Relaxed structures from a DFT study of Si on Lu's site paired with one Lu vacancy in LuSi (Cmcm)

They can include metastable forms and reference structures, such as a clean host or a free molecule. Learned potentials proposed many of the starting structures, and made any amorphous part.

A periodic cell (Lu46Si49), relaxed in r2SCAN:
95
Lattice="-8.2702 10.2317 0 8.2702 10.2317 0 8.2702 0 -11.2452" pbc="T T T"
Lu 6.208 3.709 -10.299
Lu 10.358 3.652 -10.295
Si 8.237 5.832 -10.287
Si 4.178 5.861 -10.308
Lu 4.158 8.735 -10.348
Lu 12.433 8.8 -10.3
Si 2.075 11.009 -10.313
Si 6.196 11.015 -10.289
Si 10.344 11.015 -10.302
Si 14.488 11.046 -10.302
Lu 6.198 13.89 -10.286
Lu 10.315 13.878 -10.293
Si 8.262 16.13 -10.292
Si 4.129 16.155 -10.294
Lu 8.273 19.014 -10.305
Si 10.296 9.447 -8.454
Si 4.119 4.317 -8.419
Si 8.298 4.293 -8.413
Lu 2.072 6.536 -8.444
Lu 6.228 6.559 -8.424
Lu 10.311 6.559 -8.45
Si 2.09 9.408 -8.442
Si 6.24 9.449 -8.443
Lu 8.267 11.614 -8.45
Lu 0.018 11.656 -8.428
Lu 4.132 11.658 -8.444
Lu 12.409 11.675 -8.441
Si 4.135 14.544 -8.42
Si 8.262 14.524 -8.416
Lu 6.203 16.779 -8.429
Si 6.21 19.655 -8.428
Si 4.133 5.927 -6.553
Si 8.281 5.924 -6.554
Lu 0.011 8.789 -6.568
Lu 4.138 8.79 -6.555
Si -2.064 11.048 -6.57
Si 2.08 11.02 -6.557
Si 6.19 11.033 -6.553
Si 10.344 11.024 -6.564
Si 4.125 16.151 -6.555
Lu 4.128 19.029 -6.576
Lu 2.057 3.67 -6.546
Lu 6.205 3.686 -6.55
Lu 8.274 8.795 -6.528
Lu 2.083 13.904 -6.532
Lu 6.197 13.9 -6.545
Si 8.266 16.142 -6.547
Lu 4.129 1.452 -4.7
Si -0.007 4.311 -4.669
Si 4.13 4.314 -4.677
Lu 6.198 6.551 -4.669
Si 2.069 9.421 -4.672
Si 6.198 9.43 -4.676
Si 10.344 9.43 -4.682
Si -2.066 9.473 -4.724
Lu 0.01 11.675 -4.702
Lu 4.136 11.679 -4.667
Lu 8.27 11.681 -4.662
Si 0.001 14.528 -4.67
Si 4.142 14.556 -4.66
Lu 6.195 16.803 -4.68
Lu 2.03 6.551 -4.64
Lu 2.098 16.784 -4.638
Si 2.074 0.803 -2.808
Lu 2.068 3.677 -2.786
Si 4.112 5.919 -2.788
Lu -4.116 8.807 -2.825
Lu -0.023 8.799 -2.82
Lu 4.132 8.795 -2.786
Lu 8.269 8.789 -2.806
Si 2.073 11.03 -2.799
Si 6.202 11.042 -2.804
Si -2.077 11.056 -2.837
Lu -2.074 13.918 -2.81
Lu 2.061 13.897 -2.782
Lu 6.202 13.958 -2.756
Si 0.004 16.14 -2.799
Si -0.085 5.939 -2.719
Si 4.198 16.173 -2.727
Si -2.086 7.105 -1.664
Si -2.017 9.52 -0.955
Lu 0.012 1.436 -0.939
Si 0.02 4.287 -0.897
Si 4.141 4.308 -0.918
Lu 2.057 6.572 -0.892
Si -6.191 9.403 -0.942
Si 2.025 9.447 -0.909
Si 6.209 9.433 -0.931
Lu -0.003 11.607 -0.91
Lu -4.136 11.653 -0.926
Lu 4.138 11.676 -0.921
Si -0.019 14.522 -0.923
Si 4.112 14.522 -0.903
Lu -2.066 16.779 -0.923
Lu 2.037 16.767 -0.908

A periodic cell (Lu46Si49), relaxed in r2SCAN:
95
Lattice="-8.2702 10.2317 0 8.2702 10.2317 0 8.2702 0 -11.2452" pbc="T T T"
Lu 4.176 8.747 -10.361
Lu 8.21 8.726 -10.392
Lu 6.199 3.7 -10.301
Lu 10.357 3.661 -10.304
Si 4.175 5.862 -10.311
Si 8.221 5.852 -10.313
Lu 12.397 8.792 -10.327
Si 2.085 11.014 -10.32
Si 6.197 11.033 -10.302
Si 10.327 11.008 -10.329
Si 14.471 11.049 -10.311
Lu 6.199 13.904 -10.3
Lu 10.315 13.882 -10.308
Si 4.134 16.143 -10.305
Si 8.263 16.136 -10.302
Lu 8.274 19.019 -10.311
Si 6.206 9.399 -8.459
Si 10.312 9.405 -8.464
Lu 0.012 11.669 -8.452
Lu 12.387 11.668 -8.451
Si 4.107 4.31 -8.418
Si 8.294 4.301 -8.415
Lu 2.071 6.539 -8.446
Lu 6.2 6.53 -8.394
Lu 10.325 6.538 -8.446
Si 2.093 9.412 -8.449
Lu 4.146 11.655 -8.448
Lu 8.261 11.651 -8.447
Si 4.141 14.54 -8.419
Si 8.263 14.53 -8.428
Lu 6.2 16.786 -8.438
Si 6.197 19.657 -8.444
Lu 0.003 8.802 -6.589
Lu 8.273 8.784 -6.553
Si -2.082 11.035 -6.577
Si 2.091 11.022 -6.567
Si 6.204 11.041 -6.562
Si 10.325 11.022 -6.577
Lu 4.133 19.031 -6.568
Lu 2.044 3.677 -6.539
Lu 6.199 3.672 -6.549
Si 4.112 5.925 -6.543
Si 8.285 5.914 -6.546
Lu 4.133 8.793 -6.543
Lu 2.088 13.899 -6.535
Lu 6.203 13.914 -6.545
Si 4.142 16.156 -6.546
Si 8.263 16.162 -6.542
Lu 4.116 1.446 -4.703
Si -0.019 4.324 -4.67
Si 4.123 4.315 -4.678
Lu 6.204 6.551 -4.683
Si 6.21 9.434 -4.689
Si 10.337 9.427 -4.689
Si -2.023 9.485 -4.696
Si 2.031 9.455 -4.664
Lu 0.011 11.631 -4.691
Lu 4.15 11.685 -4.674
Lu 8.269 11.678 -4.683
Si 0.005 14.524 -4.682
Si 4.147 14.563 -4.654
Lu 6.209 16.827 -4.653
Lu 2.029 6.574 -4.649
Lu 2.104 16.781 -4.639
Si -2.074 11.091 -2.867
Si 2.066 0.803 -2.815
Lu 2.062 3.685 -2.793
Si 4.12 5.931 -2.808
Lu -4.131 8.794 -2.83
Lu 4.165 8.801 -2.815
Lu 8.269 8.788 -2.811
Si 2.077 11.025 -2.822
Si 6.214 11.033 -2.81
Lu -2.074 13.923 -2.827
Lu 2.062 13.889 -2.795
Lu 6.207 13.952 -2.757
Si 0.008 16.141 -2.81
Si -0.067 5.936 -2.723
Si 4.214 16.169 -2.713
Si -1.917 7.253 -1.778
Si 2.016 9.436 -0.984
Si -2.032 9.559 -1.022
Lu -0.003 11.617 -0.976
Lu -4.135 11.657 -0.955
Lu 0.011 1.43 -0.928
Si 0.007 4.28 -0.909
Si 4.142 4.311 -0.937
Lu 2.077 6.56 -0.914
Si -6.193 9.407 -0.946
Si 6.207 9.429 -0.933
Lu 4.134 11.669 -0.943
Si -0.016 14.53 -0.934
Si 4.12 14.524 -0.91
Lu -2.065 16.781 -0.939
Lu 2.045 16.77 -0.922

A periodic cell (Lu46Si49), relaxed in r2SCAN:
95
Lattice="-8.2702 10.2317 0 8.2702 10.2317 0 8.2702 0 -11.2452" pbc="T T T"
Si 7.247 7.677 -11.241
Si 4.172 5.879 -10.354
Lu 6.21 3.702 -10.339
Lu 10.353 3.665 -10.317
Si 8.298 5.74 -10.3
Lu 4.199 8.747 -10.334
Lu 12.435 8.806 -10.305
Si 2.077 11.016 -10.311
Si 10.349 11.032 -10.296
Si 14.492 11.032 -10.307
Si 6.198 11.098 -10.277
Lu 6.19 13.927 -10.299
Lu 10.332 13.896 -10.318
Si 8.269 16.145 -10.303
Si 4.12 16.173 -10.309
Lu 8.272 19.017 -10.314
Si 4.143 4.32 -8.452
Lu 2.083 6.543 -8.461
Lu 6.255 6.599 -8.548
Si 10.3 9.448 -8.462
Si 6.274 9.484 -8.451
Si 8.268 4.259 -8.398
Lu 10.325 6.561 -8.436
Si 2.095 9.411 -8.448
Lu 0.014 11.646 -8.427
Lu 8.28 11.637 -8.439
Lu 4.127 11.667 -8.434
Lu 12.422 11.678 -8.44
Si 8.272 14.521 -8.436
Si 4.127 14.551 -8.435
Lu 6.201 16.783 -8.434
Si 6.214 19.661 -8.429
Lu 2.08 3.672 -6.575
Lu 6.199 3.684 -6.557
Si 4.152 5.935 -6.587
Si 8.261 5.927 -6.577
Lu 0.012 8.783 -6.569
Lu 4.154 8.794 -6.571
Si -2.06 11.041 -6.559
Si 6.19 11.035 -6.552
Si 10.354 11.027 -6.566
Lu 2.067 13.902 -6.553
Lu 6.199 13.903 -6.565
Si 8.278 16.147 -6.565
Si 4.124 16.156 -6.562
Lu 4.136 19.03 -6.57
Lu 8.273 8.798 -6.54
Si 2.071 11.015 -6.55
Lu 4.139 1.444 -4.692
Si 0.016 4.311 -4.693
Si 4.135 4.331 -4.696
Lu 2.052 6.551 -4.675
Lu 6.194 6.562 -4.676
Si -2.055 9.419 -4.668
Si 2.054 9.411 -4.659
Si 6.199 9.43 -4.681
Si 10.352 9.422 -4.684
Lu 0.007 11.662 -4.688
Lu 4.126 11.674 -4.67
Lu 8.277 11.675 -4.68
Si -0.004 14.536 -4.686
Si 4.122 14.551 -4.68
Lu 2.07 16.779 -4.675
Lu 6.204 16.779 -4.705
Si 2.079 0.795 -2.81
Lu 2.079 3.679 -2.811
Si -0.067 5.862 -2.795
Si 4.111 5.936 -2.797
Lu -4.119 8.785 -2.81
Lu 4.123 8.803 -2.784
Lu 8.275 8.795 -2.811
Si 2.063 11.026 -2.793
Si -2.062 11.086 -2.848
Si 6.204 11.056 -2.81
Lu -2.078 13.932 -2.818
Lu 2.054 13.899 -2.805
Lu 6.196 13.941 -2.807
Si -0.008 16.148 -2.816
Si 4.176 16.129 -2.784
Lu -0.048 8.747 -2.697
Si 0.008 4.247 -0.969
Lu 0.016 1.418 -0.947
Si 4.129 4.33 -0.934
Lu 2.006 6.599 -0.911
Si -6.184 9.404 -0.936
Si 6.207 9.433 -0.942
Si 2.034 9.467 -0.891
Si -2.092 9.603 -0.947
Lu -0.004 11.643 -0.906
Lu -4.147 11.681 -0.929
Lu 4.144 11.682 -0.928
Si -0.015 14.546 -0.939
Si 4.127 14.546 -0.95
Lu -2.066 16.792 -0.932
Lu 2.041 16.771 -0.941

A periodic cell (Lu46Si49), relaxed in r2SCAN:
95
Lattice="-8.2702 10.2317 0 8.2702 10.2317 0 8.2702 0 -11.2452" pbc="T T T"
Lu 4.112 8.814 -10.355
Lu 12.44 8.814 -10.355
Si 6.169 11.059 -10.36
Si 10.383 11.059 -10.36
Lu 6.213 3.674 -10.324
Lu 10.339 3.674 -10.324
Si 8.276 5.738 -10.298
Si 4.172 5.946 -10.336
Si 12.38 5.946 -10.336
Si 2.054 11.037 -10.329
Si 14.499 11.037 -10.329
Lu 6.192 13.909 -10.343
Lu 10.36 13.909 -10.343
Si 8.276 16.136 -10.336
Lu 8.276 19.021 -10.325
Si 8.277 8.088 -9.973
Si 4.149 4.327 -8.459
Lu 2.074 6.555 -8.466
Lu 6.245 6.557 -8.46
Lu 10.307 6.556 -8.459
Si 2.079 9.429 -8.452
Si 6.253 9.451 -8.527
Si 10.298 9.45 -8.528
Lu 8.276 11.64 -8.508
Lu 4.121 11.689 -8.466
Lu 12.431 11.689 -8.466
Si 8.276 14.53 -8.47
Si 4.132 14.559 -8.459
Lu 6.208 16.786 -8.466
Si 6.203 19.661 -8.452
Si 8.276 4.243 -8.399
Lu 0.006 11.649 -8.443
Lu 8.276 8.78 -6.652
Lu 2.075 3.688 -6.594
Lu 6.191 3.673 -6.55
Si 4.14 5.935 -6.582
Si 8.276 5.876 -6.55
Lu 0.006 8.807 -6.59
Lu 4.171 8.807 -6.617
Si -2.076 11.039 -6.57
Si 2.088 11.039 -6.57
Si 6.208 11.036 -6.618
Si 10.344 11.036 -6.618
Lu 2.091 13.905 -6.55
Lu 6.207 13.919 -6.594
Si 4.142 16.166 -6.582
Si 8.276 16.171 -6.573
Lu 4.111 19.038 -6.618
Lu 4.11 1.462 -4.72
Si 0.006 4.317 -4.717
Si 4.124 4.35 -4.694
Lu 2.059 6.587 -4.71
Lu 6.206 6.559 -4.691
Si 6.226 9.434 -4.737
Si 10.327 9.434 -4.737
Si -2.051 9.467 -4.693
Si 2.062 9.467 -4.693
Lu 0.006 11.619 -4.678
Lu 4.171 11.693 -4.72
Lu 8.276 11.677 -4.748
Si 0.006 14.523 -4.687
Si 4.158 14.581 -4.693
Lu 2.076 16.79 -4.691
Lu 6.223 16.819 -4.709
Si 2.047 0.817 -2.857
Si 6.235 11.049 -2.857
Lu 2.062 3.695 -2.835
Si 0.006 5.883 -2.826
Si 4.101 5.961 -2.811
Lu -4.161 8.824 -2.824
Lu 4.172 8.824 -2.823
Lu 8.276 8.793 -2.847
Si -2.106 11.045 -2.84
Si 2.117 11.045 -2.84
Lu -2.082 13.908 -2.823
Lu 2.093 13.908 -2.823
Lu 6.22 13.927 -2.835
Si 0.006 16.142 -2.827
Si 4.181 16.193 -2.811
Lu 0.006 1.429 -0.964
Si 0.006 4.28 -0.983
Si 4.113 4.352 -0.957
Si -6.216 9.434 -0.967
Si 6.228 9.434 -0.967
Si -2.074 9.532 -0.977
Si 2.086 9.532 -0.977
Lu 0.006 11.567 -0.971
Lu -4.187 11.707 -0.973
Lu 4.199 11.707 -0.973
Si 0.006 14.523 -0.96
Si 4.169 14.583 -0.957
Lu -2.059 16.789 -0.96
Lu 2.071 16.789 -0.96
Lu -1.961 6.66 -0.902
Lu 1.972 6.66 -0.902

A periodic cell (Lu46Si49), relaxed in r2SCAN:
95
Lattice="-8.2702 10.2317 0 8.2702 10.2317 0 8.2702 0 -11.2452" pbc="T T T"
Lu 4.141 8.764 -10.353
Lu 6.201 3.73 -10.335
Lu 10.334 3.683 -10.319
Si 8.214 5.817 -10.289
Si 4.173 5.889 -10.336
Lu 12.432 8.801 -10.337
Si 2.057 11.028 -10.327
Si 6.178 11.05 -10.348
Si 10.357 11.046 -10.342
Si 14.487 11.045 -10.322
Lu 6.186 13.9 -10.306
Lu 10.331 13.892 -10.324
Si 8.26 16.135 -10.314
Si 4.12 16.165 -10.303
Lu 8.264 19.021 -10.322
Si 8.285 8.233 -9.582
Lu 2.066 6.541 -8.459
Si 2.086 9.417 -8.457
Si 6.282 9.397 -8.526
Si 10.271 9.394 -8.517
Lu 8.266 11.61 -8.49
Lu 4.13 11.659 -8.459
Lu 12.407 11.671 -8.463
Si 4.125 4.307 -8.446
Si 8.275 4.28 -8.408
Lu 6.221 6.538 -8.425
Lu 10.314 6.529 -8.42
Lu 0.002 11.65 -8.434
Si 4.124 14.534 -8.437
Si 8.266 14.526 -8.441
Lu 6.2 16.779 -8.439
Si 6.194 19.659 -8.446
Lu 2.062 3.657 -6.578
Si 4.129 5.915 -6.573
Lu 0 8.785 -6.576
Lu 4.168 8.786 -6.604
Lu 8.273 8.765 -6.564
Si -2.073 11.04 -6.575
Si 2.068 11.022 -6.568
Si 6.205 11.025 -6.576
Si 10.326 11.011 -6.586
Lu 6.199 13.886 -6.583
Si 4.125 16.138 -6.564
Si 8.271 16.138 -6.569
Lu 4.1 19.015 -6.607
Lu 6.188 3.661 -6.543
Si 8.265 5.864 -6.522
Lu 2.069 13.884 -6.545
Lu 4.115 1.431 -4.713
Si 0.008 4.303 -4.692
Si 4.118 4.316 -4.688
Lu 2.06 6.546 -4.69
Lu 6.187 6.547 -4.677
Si -2.083 9.412 -4.691
Si 2.065 9.409 -4.692
Si 6.202 9.425 -4.698
Si 10.343 9.417 -4.69
Lu -0.007 11.65 -4.695
Lu 4.141 11.666 -4.7
Lu 8.271 11.668 -4.7
Si -0.008 14.52 -4.675
Si 4.125 14.543 -4.681
Lu 2.071 16.77 -4.67
Lu 6.195 16.773 -4.717
Si 2.063 0.792 -2.825
Lu 2.066 3.678 -2.801
Si -0.042 5.887 -2.802
Si 4.109 5.928 -2.803
Lu -4.113 8.777 -2.795
Lu -0.03 8.777 -2.821
Lu 4.126 8.8 -2.801
Lu 8.265 8.789 -2.816
Si -2.1 11.043 -2.832
Si 2.079 11.02 -2.826
Si 6.206 11.044 -2.829
Lu -2.09 13.912 -2.817
Lu 2.059 13.892 -2.805
Lu 6.202 13.954 -2.796
Si -0.012 16.145 -2.817
Si 4.173 16.121 -2.791
Lu 0 1.446 -0.959
Si 0.002 4.321 -0.957
Si -6.201 9.413 -0.951
Si 6.207 9.438 -0.953
Si -2.039 9.504 -0.958
Lu -4.16 11.684 -0.95
Lu 4.154 11.69 -0.952
Si 4.123 4.327 -0.932
Lu 2.04 6.601 -0.897
Si 2.02 9.475 -0.937
Lu -0.01 11.626 -0.945
Si -0.019 14.522 -0.943
Si 4.125 14.553 -0.943
Lu -2.075 16.786 -0.94
Lu 2.035 16.767 -0.945
